Relaxed structures from a DFT study of the reaction SiH3CH3(g) → SiH2CH3* + H* (dissociative adsorption) at the two atoms of one dimer (bare Si and bare Si) on otherwise H-covered Si(001)-2×1

They can include metastable forms and reference structures, such as a clean host or a free molecule. Learned potentials proposed many of the starting structures, and made any amorphous part.

A slab (CH52Si113), relaxed in r2SCAN+rVV10 with the first 64 atoms held:
166
Lattice="15.3748 0 0 0 15.3748 0 0 0 27.5" pbc="T T F"
H 1.922 0.789 6
H 5.766 0.789 6
H 9.609 0.789 6
H 13.453 0.789 6
H 1.922 3.055 6
H 5.766 3.055 6
H 9.609 3.055 6
H 13.453 3.055 6
H 1.922 4.633 6
H 5.766 4.633 6
H 9.609 4.633 6
H 13.453 4.633 6
H 1.922 6.899 6
H 5.766 6.899 6
H 9.609 6.899 6
H 13.453 6.899 6
H 1.922 8.476 6
H 5.766 8.476 6
H 9.609 8.476 6
H 13.453 8.476 6
H 1.922 10.742 6
H 5.766 10.742 6
H 9.609 10.742 6
H 13.453 10.742 6
H 1.922 12.32 6
H 5.766 12.32 6
H 9.609 12.32 6
H 13.453 12.32 6
H 1.922 14.586 6
H 5.766 14.586 6
H 9.609 14.586 6
H 13.453 14.586 6
Si 1.922 1.922 6.968
Si 5.766 1.922 6.968
Si 9.609 1.922 6.968
Si 13.453 1.922 6.968
Si 1.922 5.766 6.968
Si 5.766 5.766 6.968
Si 9.609 5.766 6.968
Si 13.453 5.766 6.968
Si 1.922 9.609 6.968
Si 5.766 9.609 6.968
Si 9.609 9.609 6.968
Si 13.453 9.609 6.968
Si 1.922 13.453 6.968
Si 5.766 13.453 6.968
Si 9.609 13.453 6.968
Si 13.453 13.453 6.968
Si 0 1.922 8.327
Si 3.844 1.922 8.327
Si 7.687 1.922 8.327
Si 11.531 1.922 8.327
Si 0 5.766 8.327
Si 3.844 5.766 8.327
Si 7.687 5.766 8.327
Si 11.531 5.766 8.327
Si 0 9.609 8.327
Si 3.844 9.609 8.327
Si 7.687 9.609 8.327
Si 11.531 9.609 8.327
Si 0 13.453 8.327
Si 3.844 13.453 8.327
Si 7.687 13.453 8.327
Si 11.531 13.453 8.327
Si 3.879 0 9.686
Si 7.657 0 9.685
Si 11.565 -0.001 9.683
Si 15.344 0 9.683
Si 3.875 3.844 9.685
Si 7.651 3.843 9.682
Si 11.562 3.843 9.683
Si 15.336 3.845 9.686
Si 3.876 7.687 9.685
Si 7.661 7.687 9.685
Si 11.569 7.686 9.683
Si 15.34 7.687 9.684
Si 3.876 11.531 9.685
Si 7.652 11.532 9.682
Si 11.566 11.533 9.681
Si 15.338 11.53 9.686
Si 9.609 11.54 10.947
Si 1.923 -0.001 10.958
Si 9.611 -0.001 10.959
Si 1.919 3.844 10.958
Si 9.604 3.841 10.953
Si 1.921 7.688 10.958
Si 9.615 7.687 10.959
Si 1.92 11.531 10.957
Si 5.769 -0.001 11.129
Si 13.456 -0.001 11.123
Si 5.765 3.843 11.129
Si 13.446 3.849 11.131
Si 5.769 7.687 11.122
Si 13.455 7.688 11.129
Si 5.766 11.531 11.127
Si 13.448 11.525 11.13
Si 1.922 1.922 12.274
Si 9.615 1.922 12.271
Si 1.916 5.765 12.275
Si 9.644 5.762 12.274
Si 1.919 9.609 12.275
Si 9.653 9.619 12.26
Si 1.923 13.452 12.275
Si 9.614 13.452 12.274
Si 5.77 1.923 12.532
Si 13.453 1.921 12.521
Si 5.763 5.771 12.531
Si 13.428 5.77 12.536
Si 5.765 9.603 12.527
Si 13.431 9.605 12.536
Si 5.77 13.45 12.533
Si 13.453 13.452 12.523
Si 7.817 9.637 13.737
Si 0.107 1.92 13.765
Si 3.735 1.92 13.768
Si 7.806 1.921 13.768
Si 11.428 1.927 13.765
Si 7.806 5.74 13.762
Si 0.093 5.763 13.759
Si 3.729 5.766 13.773
Si 11.412 5.846 13.805
Si 11.414 9.53 13.802
Si 0.096 9.611 13.758
Si 3.732 9.609 13.772
Si 7.805 13.449 13.773
Si 11.427 13.445 13.767
Si 0.108 13.452 13.766
Si 3.736 13.452 13.769
Si 8.728 7.694 14.693
Si 0.716 -0.001 14.985
Si 3.124 -0.001 14.988
Si 8.417 -0.001 14.988
Si 10.825 -0.001 14.982
Si 0.708 3.846 14.983
Si 3.116 3.84 14.986
Si 8.451 3.833 14.986
Si 10.857 3.868 14.971
Si 0.688 7.687 14.976
Si 3.089 7.69 14.978
Si 0.712 11.527 14.984
Si 3.121 11.531 14.988
Si 8.445 11.53 14.986
Si 10.853 11.504 14.973
Si 11.025 7.689 15.28
H 5.937 8.816 16.252
H 0.182 0 16.38
H 3.66 0.001 16.382
H 7.881 0.002 16.383
H 11.357 0.001 16.377
H 0.178 3.844 16.379
H 3.65 3.841 16.383
H 7.907 3.839 16.378
H 11.365 3.841 16.376
H 5.733 5.757 16.422
H 0.168 7.687 16.375
H 3.582 7.694 16.388
H 8.079 7.706 16.374
H 0.18 11.528 16.38
H 3.658 11.528 16.383
H 7.889 11.494 16.374
H 11.365 11.531 16.377
Si 6.728 7.906 17.107
C 5.989 6.23 17.373
H 6.684 5.58 17.906
H 5.073 6.317 17.961
H 7.156 8.581 18.354

A slab (CH52Si113), relaxed in r2SCAN+rVV10 with the first 64 atoms held:
166
Lattice="15.3748 0 0 0 15.3748 0 0 0 27.5" pbc="T T F"
H 1.922 0.789 6
H 5.766 0.789 6
H 9.609 0.789 6
H 13.453 0.789 6
H 1.922 3.055 6
H 5.766 3.055 6
H 9.609 3.055 6
H 13.453 3.055 6
H 1.922 4.633 6
H 5.766 4.633 6
H 9.609 4.633 6
H 13.453 4.633 6
H 1.922 6.899 6
H 5.766 6.899 6
H 9.609 6.899 6
H 13.453 6.899 6
H 1.922 8.476 6
H 5.766 8.476 6
H 9.609 8.476 6
H 13.453 8.476 6
H 1.922 10.742 6
H 5.766 10.742 6
H 9.609 10.742 6
H 13.453 10.742 6
H 1.922 12.32 6
H 5.766 12.32 6
H 9.609 12.32 6
H 13.453 12.32 6
H 1.922 14.586 6
H 5.766 14.586 6
H 9.609 14.586 6
H 13.453 14.586 6
Si 1.922 1.922 6.968
Si 5.766 1.922 6.968
Si 9.609 1.922 6.968
Si 13.453 1.922 6.968
Si 1.922 5.766 6.968
Si 5.766 5.766 6.968
Si 9.609 5.766 6.968
Si 13.453 5.766 6.968
Si 1.922 9.609 6.968
Si 5.766 9.609 6.968
Si 9.609 9.609 6.968
Si 13.453 9.609 6.968
Si 1.922 13.453 6.968
Si 5.766 13.453 6.968
Si 9.609 13.453 6.968
Si 13.453 13.453 6.968
Si 0 1.922 8.327
Si 3.844 1.922 8.327
Si 7.687 1.922 8.327
Si 11.531 1.922 8.327
Si 0 5.766 8.327
Si 3.844 5.766 8.327
Si 7.687 5.766 8.327
Si 11.531 5.766 8.327
Si 0 9.609 8.327
Si 3.844 9.609 8.327
Si 7.687 9.609 8.327
Si 11.531 9.609 8.327
Si 0 13.453 8.327
Si 3.844 13.453 8.327
Si 7.687 13.453 8.327
Si 11.531 13.453 8.327
Si 3.876 0 9.683
Si 7.653 0 9.683
Si 11.562 0 9.685
Si 15.341 0 9.685
Si 3.882 3.845 9.687
Si 7.653 3.843 9.683
Si 11.566 3.842 9.68
Si 15.345 3.844 9.684
Si 3.879 7.687 9.685
Si 7.65 7.687 9.685
Si 11.557 7.687 9.684
Si 15.344 7.687 9.684
Si 3.882 11.529 9.687
Si 7.653 11.532 9.683
Si 11.566 11.532 9.681
Si 15.345 11.531 9.684
Si 9.612 3.837 10.948
Si 9.611 11.538 10.949
Si 1.921 0 10.958
Si 9.607 -0.001 10.959
Si 1.925 3.845 10.958
Si 1.923 7.687 10.958
Si 9.604 7.688 10.961
Si 1.925 11.53 10.958
Si 5.763 0 11.125
Si 13.45 0 11.127
Si 13.453 3.842 11.123
Si 5.77 3.852 11.135
Si 5.764 7.687 11.133
Si 13.45 7.688 11.119
Si 5.77 11.523 11.135
Si 13.453 11.533 11.123
Si 1.922 1.922 12.274
Si 9.603 1.922 12.271
Si 1.926 5.766 12.275
Si 9.573 5.757 12.267
Si 1.925 9.608 12.275
Si 9.573 9.618 12.267
Si 1.922 13.452 12.274
Si 9.604 13.452 12.273
Si 5.765 1.922 12.524
Si 13.451 1.923 12.529
Si 5.786 5.773 12.545
Si 13.457 5.768 12.521
Si 5.785 9.602 12.545
Si 13.457 9.607 12.521
Si 5.765 13.452 12.525
Si 13.45 13.452 12.53
Si 11.415 5.732 13.744
Si 11.414 9.643 13.742
Si 0.108 1.922 13.767
Si 3.735 1.922 13.767
Si 7.792 1.928 13.767
Si 11.416 1.92 13.764
Si 0.11 5.765 13.767
Si 3.741 5.769 13.768
Si 7.81 5.843 13.807
Si 7.81 9.534 13.807
Si 0.11 9.609 13.767
Si 3.74 9.606 13.768
Si 7.792 13.446 13.768
Si 0.108 13.453 13.767
Si 3.735 13.452 13.767
Si 11.416 13.452 13.767
Si 10.523 7.688 14.689
Si 0.718 0 14.986
Si 3.126 0 14.985
Si 8.397 0 14.982
Si 10.805 0 14.985
Si 0.719 3.843 14.985
Si 3.128 3.846 14.985
Si 10.78 3.835 14.983
Si 8.372 3.868 14.974
Si 0.717 7.687 14.986
Si 3.126 7.687 14.99
Si 0.719 11.531 14.986
Si 3.128 11.528 14.986
Si 8.373 11.507 14.978
Si 10.78 11.538 14.988
Si 8.222 7.689 15.269
H 11.479 7.641 16.196
H 0.182 0 16.38
H 3.659 0.001 16.38
H 7.867 0.002 16.379
H 11.342 0.002 16.379
H 0.182 3.844 16.38
H 3.658 3.843 16.381
H 7.864 3.841 16.381
H 11.341 3.848 16.369
H 0.172 7.686 16.378
H 3.653 7.687 16.387
H 0.181 11.529 16.38
H 3.658 11.533 16.382
H 7.862 11.532 16.382
H 11.339 11.523 16.374
Si 11.094 7.913 17.678
H 10.288 9.15 17.665
H 9.326 6.216 17.843
H 10.909 5.536 18.28
H 12.436 8.157 18.263
C 10.264 6.411 18.364
H 10.041 6.573 19.421

A slab (CH52Si113), relaxed in r2SCAN+rVV10 with the first 64 atoms held:
166
Lattice="15.3748 0 0 0 15.3748 0 0 0 27.5" pbc="T T F"
H 1.922 0.789 6
H 5.766 0.789 6
H 9.609 0.789 6
H 13.453 0.789 6
H 1.922 3.055 6
H 5.766 3.055 6
H 9.609 3.055 6
H 13.453 3.055 6
H 1.922 4.633 6
H 5.766 4.633 6
H 9.609 4.633 6
H 13.453 4.633 6
H 1.922 6.899 6
H 5.766 6.899 6
H 9.609 6.899 6
H 13.453 6.899 6
H 1.922 8.476 6
H 5.766 8.476 6
H 9.609 8.476 6
H 13.453 8.476 6
H 1.922 10.742 6
H 5.766 10.742 6
H 9.609 10.742 6
H 13.453 10.742 6
H 1.922 12.32 6
H 5.766 12.32 6
H 9.609 12.32 6
H 13.453 12.32 6
H 1.922 14.586 6
H 5.766 14.586 6
H 9.609 14.586 6
H 13.453 14.586 6
Si 1.922 1.922 6.968
Si 5.766 1.922 6.968
Si 9.609 1.922 6.968
Si 13.453 1.922 6.968
Si 1.922 5.766 6.968
Si 5.766 5.766 6.968
Si 9.609 5.766 6.968
Si 13.453 5.766 6.968
Si 1.922 9.609 6.968
Si 5.766 9.609 6.968
Si 9.609 9.609 6.968
Si 13.453 9.609 6.968
Si 1.922 13.453 6.968
Si 5.766 13.453 6.968
Si 9.609 13.453 6.968
Si 13.453 13.453 6.968
Si 0 1.922 8.327
Si 3.844 1.922 8.327
Si 7.687 1.922 8.327
Si 11.531 1.922 8.327
Si 0 5.766 8.327
Si 3.844 5.766 8.327
Si 7.687 5.766 8.327
Si 11.531 5.766 8.327
Si 0 9.609 8.327
Si 3.844 9.609 8.327
Si 7.687 9.609 8.327
Si 11.531 9.609 8.327
Si 0 13.453 8.327
Si 3.844 13.453 8.327
Si 7.687 13.453 8.327
Si 11.531 13.453 8.327
Si 3.874 0 9.682
Si 7.653 0 9.683
Si 11.563 0.001 9.683
Si 15.34 0 9.685
Si 3.881 3.845 9.686
Si 7.653 3.843 9.681
Si 11.571 3.841 9.676
Si 15.345 3.843 9.683
Si 3.878 7.688 9.687
Si 7.65 7.688 9.688
Si 11.553 7.688 9.69
Si 15.341 7.688 9.686
Si 3.881 11.529 9.687
Si 7.653 11.531 9.683
Si 11.57 11.533 9.678
Si 15.346 11.531 9.684
Si 9.617 3.831 10.938
Si 9.616 11.54 10.942
Si 1.921 0 10.958
Si 9.609 0.002 10.956
Si 1.924 3.844 10.958
Si 1.922 7.688 10.96
Si 9.599 7.69 10.975
Si 1.925 11.53 10.96
Si 5.761 0.001 11.121
Si 13.45 0.001 11.128
Si 5.769 3.849 11.133
Si 13.455 3.839 11.122
Si 5.763 7.689 11.137
Si 13.445 7.688 11.124
Si 5.77 11.523 11.136
Si 13.455 11.535 11.123
Si 1.921 1.922 12.274
Si 9.605 1.923 12.269
Si 9.581 5.745 12.266
Si 1.922 5.765 12.274
Si 1.925 9.609 12.279
Si 9.575 9.628 12.28
Si 1.921 13.453 12.274
Si 9.609 13.454 12.264
Si 5.762 1.921 12.524
Si 13.45 1.923 12.531
Si 5.774 5.77 12.543
Si 13.459 5.763 12.52
Si 13.457 9.611 12.523
Si 5.761 13.454 12.521
Si 13.45 13.453 12.53
Si 5.776 9.605 12.553
Si 7.794 13.455 13.749
Si 0.108 1.921 13.768
Si 3.733 1.922 13.768
Si 7.791 1.922 13.761
Si 11.414 1.922 13.768
Si 11.429 5.711 13.761
Si 0.109 5.763 13.768
Si 3.733 5.767 13.77
Si 7.805 5.804 13.794
Si 0.109 9.611 13.769
Si 3.735 9.606 13.78
Si 7.801 9.566 13.819
Si 11.428 9.662 13.768
Si 0.108 13.454 13.767
Si 3.733 13.453 13.768
Si 11.415 13.454 13.766
Si 10.47 7.685 14.534
Si 0.716 0 14.988
Si 3.125 0 14.987
Si 10.804 0 14.985
Si 0.717 3.842 14.989
Si 3.125 3.844 14.988
Si 8.368 3.848 14.986
Si 10.773 3.824 15.003
Si 0.707 7.686 14.988
Si 3.114 7.683 14.993
Si 0.714 11.533 14.988
Si 3.122 11.533 14.99
Si 8.372 11.539 14.986
Si 10.776 11.555 15.007
Si 8.397 15.373 14.977
Si 8.269 7.673 15.184
H 0.18 0 16.381
H 3.659 0 16.381
H 11.339 0 16.378
H 0.179 3.844 16.381
H 3.659 3.844 16.382
H 7.845 3.828 16.385
H 11.328 3.845 16.388
H 0.167 7.684 16.379
H 3.633 7.673 16.392
H 0.176 11.533 16.381
H 3.644 11.545 16.388
H 11.328 11.54 16.392
H 7.856 11.62 16.382
H 7.858 15.367 16.369
H 5.943 8.677 17.06
H 5.865 10.435 17.219
C 5.962 9.501 17.776
H 8.741 9.657 17.923
H 5.09 9.405 18.425
Si 7.539 9.472 18.777
H 7.678 8.178 19.494
H 7.525 10.565 19.784
